Relaxed structures from a DFT study of HfF4 adsorbed on bare RuO2(110)

They can include metastable forms and reference structures, such as a clean host or a free molecule. Learned potentials proposed many of the starting structures, and made any amorphous part.

A slab (F4HfO72Ru36, net moment 9.2 μB), relaxed in r2SCAN+rVV10 with the first 36 atoms held:
113
Lattice="11.253 0 0 -4.1649 10.4539 0 0 0 30" pbc="T T F"
O 0 0 5
O 8.683 1.742 5
O 6.114 3.484 5
O 3.544 5.227 5
O 0.975 6.969 5
O -1.594 8.711 5
O 2.367 0.725 6.229
Ru 4.341 0.871 6.229
Ru 9.967 0.871 6.229
O 6.316 1.017 6.229
O -0.202 2.467 6.229
Ru 1.772 2.613 6.229
Ru 7.398 2.613 6.229
O 3.747 2.759 6.229
O 8.481 4.21 6.229
Ru -0.797 4.356 6.229
Ru 4.829 4.356 6.229
O 1.177 4.501 6.229
O 5.911 5.952 6.229
Ru 2.26 6.098 6.229
Ru 7.886 6.098 6.229
O -1.392 6.244 6.229
O 3.342 7.694 6.229
Ru -0.31 7.84 6.229
Ru 5.316 7.84 6.229
O 7.29 7.986 6.229
O 0.773 9.436 6.229
Ru -2.879 9.582 6.229
Ru 2.747 9.582 6.229
O 4.721 9.728 6.229
O 0 0 7.457
O 8.683 1.742 7.457
O 6.114 3.484 7.457
O 3.544 5.227 7.457
O 0.975 6.969 7.457
O -1.594 8.711 7.457
O 4.348 0.879 8.103
O 1.779 2.625 8.101
O -0.789 4.366 8.101
O 7.892 6.107 8.103
O 5.319 7.848 8.108
O 2.753 9.588 8.107
Ru 5.636 0 9.333
Ru 3.062 1.751 9.323
Ru 0.493 3.492 9.33
Ru -2.076 5.234 9.324
Ru 6.598 6.978 9.333
Ru 4.035 8.716 9.343
Ru 0.01 0.007 9.401
O 1.984 0.154 9.355
O 6.714 1.6 9.383
Ru 8.686 1.754 9.402
O -0.588 1.898 9.369
O 4.148 3.344 9.394
Ru 6.122 3.491 9.419
O 8.093 3.642 9.355
O 1.575 5.088 9.391
Ru 3.551 5.234 9.421
O 5.524 5.377 9.373
O -0.997 6.833 9.394
Ru 0.979 6.978 9.42
O 2.953 7.121 9.371
O 7.685 8.571 9.383
Ru -1.592 8.721 9.419
O 0.382 8.864 9.373
O 5.117 10.313 9.393
O 4.335 0.869 10.564
O 1.777 2.619 10.573
O -0.793 4.362 10.573
O 7.887 6.091 10.564
O 5.311 7.816 10.593
O 2.727 9.568 10.592
O 0.066 0.026 11.31
O 8.684 1.814 11.311
O 3.567 5.253 11.343
O 0.99 7 11.343
O 6.15 3.514 11.354
O -1.581 8.755 11.354
Ru 4.342 0.894 12.414
Ru 1.795 2.641 12.426
Ru -0.78 4.387 12.426
Ru 7.907 6.106 12.415
Ru 10.012 0.935 12.511
O 6.295 1.034 12.534
Ru 5.341 7.861 12.475
O 7.314 7.972 12.534
Ru 2.757 9.614 12.474
O 4.746 9.765 12.492
O -0.171 2.514 12.601
O 3.75 2.766 12.604
O 1.184 4.512 12.612
O 5.946 5.988 12.631
O -1.388 6.25 12.604
O 3.373 7.741 12.596
O 0.793 9.482 12.63
O 2.372 0.765 12.671
Ru 7.402 2.613 12.664
O 8.516 4.229 12.672
Ru 4.848 4.383 12.669
Ru 2.284 6.135 12.664
Ru -0.292 7.868 12.669
Ru -2.881 9.586 12.663
O 8.64 1.589 13.82
O 6.117 3.475 13.771
O 3.559 5.25 13.771
O 0.99 6.991 13.771
O -1.605 8.711 13.771
O 6.963 10.356 13.82
F 5.425 8.216 14.484
F 3.054 9.822 14.482
Hf 5.076 10.253 15.003
F 10.156 1.143 15.993
F 4.555 9.493 16.652

A slab (F4HfO72Ru36, net moment 9.2 μB), relaxed in r2SCAN+rVV10 with the first 36 atoms held:
113
Lattice="11.253 0 0 -4.1649 10.4539 0 0 0 30" pbc="T T F"
O 0 0 5
O 8.683 1.742 5
O 6.114 3.484 5
O 3.544 5.227 5
O 0.975 6.969 5
O -1.594 8.711 5
O 2.367 0.725 6.229
Ru 4.341 0.871 6.229
Ru 9.967 0.871 6.229
O 6.316 1.017 6.229
O -0.202 2.467 6.229
Ru 1.772 2.613 6.229
Ru 7.398 2.613 6.229
O 3.747 2.759 6.229
O 8.481 4.21 6.229
Ru -0.797 4.356 6.229
Ru 4.829 4.356 6.229
O 1.177 4.501 6.229
O 5.911 5.952 6.229
Ru 2.26 6.098 6.229
Ru 7.886 6.098 6.229
O -1.392 6.244 6.229
O 3.342 7.694 6.229
Ru -0.31 7.84 6.229
Ru 5.316 7.84 6.229
O 7.29 7.986 6.229
O 0.773 9.436 6.229
Ru -2.879 9.582 6.229
Ru 2.747 9.582 6.229
O 4.721 9.728 6.229
O 0 0 7.457
O 8.683 1.742 7.457
O 6.114 3.484 7.457
O 3.544 5.227 7.457
O 0.975 6.969 7.457
O -1.594 8.711 7.457
O 4.348 0.882 8.101
O 1.781 2.623 8.101
O -0.792 4.364 8.103
O 7.889 6.106 8.108
O 5.323 7.846 8.108
O 2.753 9.591 8.103
Ru 5.631 0.008 9.323
Ru 3.062 1.75 9.33
Ru 0.494 3.492 9.324
Ru -2.086 5.235 9.333
Ru 6.604 6.973 9.343
Ru 4.041 8.711 9.333
Ru 0.003 0.011 9.401
O 1.981 0.155 9.369
O 6.717 1.602 9.394
Ru 8.692 1.748 9.419
O -0.591 1.9 9.355
O 4.145 3.345 9.391
Ru 6.12 3.491 9.42
O 8.094 3.635 9.373
O 1.572 5.09 9.393
Ru 3.549 5.235 9.42
O 5.523 5.378 9.371
O -0.998 6.828 9.383
Ru 0.978 6.979 9.418
O 2.951 7.121 9.373
O 7.687 8.57 9.392
Ru -1.585 8.718 9.402
O 0.389 8.866 9.356
O 5.118 10.311 9.383
O 4.346 0.876 10.573
O 1.776 2.619 10.573
O -0.796 4.348 10.565
O 7.88 6.073 10.593
O 5.296 7.826 10.592
O 2.74 9.581 10.564
O 0 0.071 11.311
O 6.137 3.51 11.343
O 3.56 5.256 11.343
O -1.53 8.737 11.31
O 8.719 1.771 11.354
O 0.989 7.011 11.354
Ru 4.364 0.898 12.426
Ru 1.789 2.644 12.427
Ru -0.777 4.363 12.415
Ru 2.747 9.604 12.414
Ru 7.911 6.119 12.475
O -1.369 6.229 12.534
Ru 5.327 7.871 12.474
O 7.315 8.022 12.491
Ru -2.837 9.645 12.511
O 4.699 9.745 12.533
O 2.398 0.771 12.601
O 6.319 1.023 12.604
O 3.754 2.769 12.612
O 8.515 4.245 12.632
O 1.182 4.507 12.605
O 5.943 5.998 12.595
O 3.363 7.739 12.63
Ru 9.971 0.87 12.664
O -0.168 2.486 12.673
Ru 7.418 2.639 12.669
Ru 4.854 4.391 12.664
Ru 2.278 6.125 12.669
Ru -0.311 7.842 12.662
O 0.777 9.476 12.669
O 8.686 1.731 13.772
O 6.129 3.506 13.771
O 3.561 5.248 13.77
O 0.965 6.968 13.771
O -1.72 8.613 13.818
O 7.044 10.3 13.822
F 7.993 6.477 14.485
F 5.623 8.08 14.481
Hf 7.646 8.514 15.003
F -2.683 9.853 15.992
F 7.12 7.759 16.653

A slab (F4HfO72Ru36, net moment 8.6 μB), relaxed in r2SCAN+rVV10 with the first 36 atoms held:
113
Lattice="11.253 0 0 -4.1649 10.4539 0 0 0 30" pbc="T T F"
O 0 0 5
O 8.683 1.742 5
O 6.114 3.484 5
O 3.544 5.227 5
O 0.975 6.969 5
O -1.594 8.711 5
O 2.367 0.725 6.229
Ru 4.341 0.871 6.229
Ru 9.967 0.871 6.229
O 6.316 1.017 6.229
O -0.202 2.467 6.229
Ru 1.772 2.613 6.229
Ru 7.398 2.613 6.229
O 3.747 2.759 6.229
O 8.481 4.21 6.229
Ru -0.797 4.356 6.229
Ru 4.829 4.356 6.229
O 1.177 4.501 6.229
O 5.911 5.952 6.229
Ru 2.26 6.098 6.229
Ru 7.886 6.098 6.229
O -1.392 6.244 6.229
O 3.342 7.694 6.229
Ru -0.31 7.84 6.229
Ru 5.316 7.84 6.229
O 7.29 7.986 6.229
O 0.773 9.436 6.229
Ru -2.879 9.582 6.229
Ru 2.747 9.582 6.229
O 4.721 9.728 6.229
O 0 0 7.457
O 8.683 1.742 7.457
O 6.114 3.484 7.457
O 3.544 5.227 7.457
O 0.975 6.969 7.457
O -1.594 8.711 7.457
O 4.346 0.856 8.104
O 1.765 2.608 8.099
O -0.807 4.352 8.1
O 7.879 6.094 8.101
O 5.305 7.838 8.107
O 2.747 9.57 8.114
Ru 3.062 1.732 9.317
Ru 0.48 3.482 9.322
Ru 9.164 5.224 9.33
Ru 6.595 6.967 9.325
O 1.97 0.141 9.384
O 6.708 1.587 9.364
Ru 8.679 1.735 9.419
O -0.598 1.882 9.393
O 4.138 3.331 9.361
Ru 6.112 3.476 9.411
O 8.087 3.626 9.38
O 1.566 5.073 9.366
Ru 3.54 5.22 9.402
O 5.516 5.368 9.384
O -1.008 6.817 9.37
Ru 0.968 6.962 9.411
O 2.942 7.11 9.397
O 7.676 8.561 9.366
Ru -1.602 8.706 9.397
Ru 4.009 8.716 9.358
O 0.377 8.852 9.39
O 5.108 10.303 9.381
Ru 1.474 10.436 9.351
Ru 7.084 10.446 9.424
O 1.768 2.62 10.548
O 4.35 0.884 10.562
O -0.804 4.355 10.572
O 7.881 6.098 10.577
O 5.323 7.847 10.577
O 2.765 9.597 10.638
O 8.664 1.717 11.341
O 6.115 3.458 11.328
O 3.553 5.186 11.336
O 0.948 6.922 11.323
O -1.651 8.685 11.324
O 7.059 10.41 11.365
Ru 4.307 0.873 12.428
Ru 1.747 2.61 12.397
Ru -0.821 4.334 12.427
Ru 7.861 6.083 12.431
Ru 5.308 7.827 12.425
O 2.337 0.744 12.496
Ru 2.308 6.046 12.549
O 3.36 7.646 12.545
Ru -0.395 7.816 12.504
O 0.705 9.414 12.5
O 6.27 0.987 12.59
O -0.214 2.474 12.595
O 3.716 2.733 12.57
O 8.474 4.211 12.619
O 1.152 4.49 12.609
O 5.914 5.955 12.627
O -1.427 6.213 12.616
Ru 2.708 9.542 12.647
Ru 9.94 0.85 12.669
Ru 7.375 2.58 12.665
Ru 4.845 4.313 12.683
O 7.284 7.962 12.689
Ru -2.882 9.594 12.674
O 4.689 9.682 12.692
O 3.581 5.166 13.744
O 0.01 0.031 13.769
O 8.652 1.738 13.778
O 6.11 3.461 13.803
F 0.977 7.021 13.835
O -1.448 8.866 13.867
F 4.174 0.735 14.431
O 2.344 9.36 14.457
Hf 0.408 9.222 15.077
F -0.105 7.662 16.041
F 0.55 10.159 16.702

A slab (F4HfO72Ru36, net moment 4.5 μB), relaxed in rev-vdW-DF2 with the first 36 atoms held:
113
Lattice="11.316 0 0 -4.1882 10.5124 0 0 0 30.168" pbc="T T F"
O 0 0 5.028
O 8.732 1.752 5.028
O 6.148 3.503 5.028
O 3.564 5.256 5.028
O 0.981 7.008 5.028
O -1.603 8.76 5.028
O 2.38 0.729 6.264
Ru 4.365 0.876 6.264
Ru 10.023 0.876 6.264
O 6.351 1.023 6.264
O -0.203 2.481 6.264
Ru 1.782 2.628 6.264
Ru 7.439 2.628 6.264
O 3.768 2.775 6.264
O 8.528 4.234 6.264
Ru -0.802 4.38 6.264
Ru 4.856 4.38 6.264
O 1.184 4.526 6.264
O 5.944 5.985 6.264
Ru 2.273 6.132 6.264
Ru 7.93 6.132 6.264
O -1.4 6.279 6.264
O 3.361 7.737 6.264
Ru -0.312 7.884 6.264
Ru 5.346 7.884 6.264
O 7.331 8.031 6.264
O 0.777 9.489 6.264
Ru -2.895 9.636 6.264
Ru 2.762 9.636 6.264
O 4.747 9.783 6.264
O 0 0 7.499
O 8.732 1.752 7.499
O 6.148 3.503 7.499
O 3.564 5.256 7.499
O 0.981 7.008 7.499
O -1.603 8.76 7.499
O 4.37 0.884 8.163
O 1.788 2.636 8.16
O -0.796 4.388 8.16
O 7.936 6.138 8.163
O 5.349 7.889 8.166
O 2.766 9.64 8.166
Ru 0.005 0.002 9.441
O 1.986 0.144 9.41
O 6.754 1.615 9.438
Ru 3.076 1.756 9.376
Ru 8.732 1.757 9.441
O -0.6 1.896 9.415
O 4.174 3.368 9.445
Ru 0.492 3.506 9.381
O 8.131 3.65 9.41
O 1.586 5.12 9.441
Ru -2.091 5.259 9.375
O 5.547 5.396 9.422
O -1 6.876 9.445
Ru 6.633 7.013 9.382
O 2.962 7.149 9.421
O 7.733 8.624 9.438
Ru 4.054 8.76 9.387
O 0.377 8.902 9.422
O 5.148 10.373 9.435
Ru 1.477 10.509 9.382
Ru 6.153 3.508 9.46
Ru 3.566 5.259 9.456
Ru 0.982 7.011 9.456
Ru -1.602 8.766 9.46
O 4.361 0.87 10.603
O 1.782 2.631 10.612
O -0.799 4.381 10.612
O 7.927 6.125 10.603
O 5.339 7.861 10.624
O 2.743 9.621 10.624
O 0.061 0.021 11.362
O 8.73 1.816 11.362
O 6.172 3.547 11.406
O 3.589 5.284 11.388
O 0.997 7.041 11.388
O -1.572 8.798 11.406
Ru 4.376 0.906 12.482
O 6.34 1.035 12.549
Ru 1.809 2.665 12.49
Ru -0.777 4.418 12.49
Ru 7.955 6.152 12.482
Ru 5.377 7.924 12.522
O 7.348 8.024 12.549
Ru 2.788 9.68 12.522
O 4.777 9.827 12.491
Ru 10.075 0.95 12.574
O -0.166 2.536 12.619
O 3.775 2.78 12.623
O 1.192 4.539 12.626
O -1.398 6.287 12.623
O 3.407 7.805 12.629
O 2.391 0.781 12.679
Ru 7.459 2.631 12.69
O 8.573 4.262 12.679
Ru 4.879 4.423 12.704
O 5.991 6.044 12.655
Ru 2.307 6.183 12.71
Ru -0.28 7.921 12.704
O 0.814 9.554 12.655
Ru -2.899 9.655 12.69
O 6.146 3.491 13.755
O 3.572 5.275 13.795
O 0.995 7.022 13.795
O -1.615 8.754 13.755
O 8.706 1.599 13.861
O 6.996 10.431 13.86
F 5.476 8.304 14.557
F 3.104 9.912 14.557
Hf 5.128 10.345 15.094
F 10.25 1.207 16.049
F 4.623 9.603 16.771

A slab (F4HfO72Ru36, net moment 6.6 μB), relaxed in vdW-DF2 with the first 36 atoms held:
113
Lattice="11.6063 0 0 -4.2956 10.7821 0 0 0 30.942" pbc="T T F"
O 0 0 5.157
O 8.956 1.797 5.157
O 6.306 3.593 5.157
O 3.655 5.391 5.157
O 1.006 7.188 5.157
O -1.644 8.985 5.157
O 2.441 0.748 6.425
Ru 4.477 0.898 6.425
Ru 10.28 0.898 6.425
O 6.514 1.049 6.425
O -0.208 2.545 6.425
Ru 1.828 2.695 6.425
Ru 7.63 2.695 6.425
O 3.865 2.846 6.425
O 8.747 4.342 6.425
Ru -0.822 4.493 6.425
Ru 4.981 4.493 6.425
O 1.214 4.642 6.425
O 6.097 6.139 6.425
Ru 2.331 6.29 6.425
Ru 8.134 6.29 6.425
O -1.436 6.44 6.425
O 3.447 7.936 6.425
Ru -0.32 8.086 6.425
Ru 5.483 8.086 6.425
O 7.519 8.237 6.425
O 0.797 9.732 6.425
Ru -2.969 9.883 6.425
Ru 2.833 9.883 6.425
O 4.869 10.034 6.425
O 0 0 7.691
O 8.956 1.797 7.691
O 6.306 3.593 7.691
O 3.655 5.391 7.691
O 1.006 7.188 7.691
O -1.644 8.985 7.691
O 4.483 0.909 8.372
O 1.835 2.705 8.37
O -0.815 4.502 8.37
O 8.142 6.298 8.372
O 5.488 8.094 8.377
O 2.838 9.891 8.377
Ru 5.812 0 9.628
Ru 3.158 1.804 9.62
Ru 0.507 3.6 9.627
Ru -2.142 5.398 9.62
Ru 6.805 7.196 9.628
Ru 4.161 8.989 9.634
Ru 0.01 0.005 9.684
O 2.043 0.153 9.651
O 6.928 1.657 9.681
Ru 8.957 1.808 9.685
O -0.611 1.952 9.659
O 4.28 3.455 9.687
Ru 6.312 3.602 9.704
O 8.343 3.752 9.652
O 1.627 5.252 9.684
Ru 3.66 5.399 9.701
O 5.693 5.542 9.664
O -1.024 7.052 9.687
Ru 1.011 7.195 9.701
O 3.043 7.34 9.663
O 7.932 8.845 9.68
Ru -1.639 8.994 9.704
O 0.392 9.137 9.665
O 5.28 10.64 9.681
O 4.474 0.897 10.886
O 1.831 2.703 10.895
O -0.817 4.498 10.895
O 8.134 6.286 10.886
O 5.48 8.063 10.907
O 2.813 9.872 10.907
O 0.066 0.029 11.651
O 8.959 1.87 11.651
O 6.333 3.637 11.692
O 3.681 5.424 11.677
O 1.027 7.224 11.678
O -1.615 9.027 11.692
Ru 4.49 0.93 12.807
Ru 1.854 2.73 12.816
Ru -0.8 4.53 12.816
Ru 8.159 6.312 12.806
Ru 5.516 8.129 12.847
Ru 2.861 9.93 12.847
O 4.902 10.082 12.807
Ru 10.333 0.975 12.889
O 6.505 1.066 12.887
O -0.175 2.595 12.946
O 7.54 8.234 12.886
O 2.453 0.801 13.015
Ru 7.646 2.701 13.027
O 3.871 2.851 12.961
O 8.793 4.373 13.014
Ru 5.003 4.535 13.035
O 1.22 4.652 12.975
O 6.145 6.197 12.992
O -1.434 6.449 12.961
O 3.495 8.007 12.966
Ru -0.288 8.123 13.035
O 0.834 9.799 12.992
Ru -2.971 9.9 13.027
Ru 2.365 6.34 13.051
O 6.312 3.596 14.116
O -1.645 8.992 14.115
O 8.949 1.635 14.217
O 3.667 5.426 14.157
O 1.033 7.212 14.156
O 7.164 10.715 14.218
F 5.624 8.555 14.937
F 3.217 10.186 14.938
Hf 5.258 10.605 15.509
F 10.501 1.217 16.485
F 4.745 9.846 17.206
